Relaxed structures: In0.3125Ga0.6875Sb/AlSb on In0.125Al0.875Sb(001)

Each layer is strained to the substrate's lattice, and an alloy is one quasirandom cell.

Bulk AlSb, strained in its (001) plane (AlSb), relaxed in r2SCAN+rVV10:
{"group": "I-4m2", "cell": {"a": 4.391, "c": 6.123}, "sites": [["Al", "2a", 0, 0, 0], ["Sb", "2d", 0, 0.5, 0.75]]}

A superlattice of the two layers (24 Al, 15 Ga, 9 In and 48 Sb atoms), relaxed in r2SCAN:
96
Lattice="8.7823 0 0 0 8.7823 0 0 0 37.1872" pbc="T T T"
In 0.027 4.405 0.831
Ga 4.362 4.415 0.831
In 0.032 8.766 0.826
In 4.362 8.772 0.829
Sb 6.497 4.476 2.386
Sb 2.281 4.39 2.495
Sb 6.589 8.693 2.474
Sb 2.197 0.007 2.583
In 6.575 2.217 4.024
Ga 2.211 6.569 4.036
Ga 6.57 6.563 3.999
Ga 2.215 2.217 4.056
Sb 4.412 6.583 5.536
Sb 8.761 6.567 5.513
Sb 0.081 2.206 5.626
Sb 4.315 2.196 5.65
Ga 4.396 4.423 7.079
Ga 8.776 4.421 7.077
Ga 4.395 8.746 7.08
Ga 8.776 8.745 7.077
Sb 2.196 4.485 8.538
Sb 6.57 0 8.617
Sb 6.584 4.392 8.596
Sb 2.207 8.684 8.56
In 2.214 2.207 10.145
Ga 6.563 2.212 10.133
Ga 2.215 6.569 10.12
Ga 6.568 6.572 10.123
Sb 0.013 6.585 11.573
Sb 8.684 2.192 11.692
Sb 4.378 6.509 11.659
Sb 4.483 2.29 11.777
In 0.007 4.431 13.334
Ga 4.392 4.441 13.327
In 0.009 8.737 13.337
In 4.389 8.751 13.333
Sb 6.498 4.51 14.92
Sb 2.288 4.397 14.966
Sb 6.588 8.668 15.016
Sb 2.202 0.003 15.061
Ga 2.221 2.222 16.525
In 6.574 2.223 16.519
Ga 2.217 6.568 16.526
Ga 6.568 6.562 16.569
Sb 0.012 6.562 18.04
Sb 0.094 2.218 18.105
Sb 4.306 2.201 18.146
Sb 4.381 6.582 18.082
Al 0.022 4.406 19.616
Al 4.372 4.406 19.629
Al 0.022 8.767 19.574
Al 4.372 8.767 19.617
Sb 6.591 4.392 21.121
Sb 2.186 8.763 21.146
Sb 6.598 8.781 21.103
Sb 2.193 4.409 21.165
Al 6.591 2.192 22.642
Al 6.591 6.59 22.645
Al 2.193 2.191 22.655
Al 2.193 6.59 22.688
Sb 4.395 2.193 24.172
Sb 8.779 2.194 24.177
Sb 4.402 6.589 24.184
Sb 8.772 6.588 24.19
Al 4.395 0.002 25.704
Al 8.779 0.002 25.705
Al 4.395 4.388 25.703
Al 8.779 4.388 25.704
Sb 2.195 0 27.223
Sb 6.587 0.001 27.228
Sb 2.194 4.39 27.226
Sb 6.588 4.389 27.231
Al 2.192 2.192 28.749
Al 6.589 2.192 28.75
Al 2.193 6.589 28.75
Al 6.589 6.589 28.751
Sb 4.393 2.192 30.262
Sb 8.78 2.185 30.278
Sb 4.392 6.589 30.268
Sb 8.781 6.595 30.283
Al 4.394 0.003 31.789
Al 8.778 0.002 31.826
Al 4.394 4.387 31.778
Al 8.778 4.387 31.787
Sb 2.217 0.01 33.329
Sb 6.564 0.003 33.347
Sb 2.199 4.38 33.29
Sb 6.582 4.387 33.309
Al 2.215 6.568 34.808
Al 2.217 2.214 34.851
Al 6.563 2.214 34.863
Al 6.563 6.568 34.85
Sb 0.005 2.197 36.321
Sb 0.02 6.583 36.284
Sb 4.384 2.291 36.416
Sb 4.365 6.498 36.378
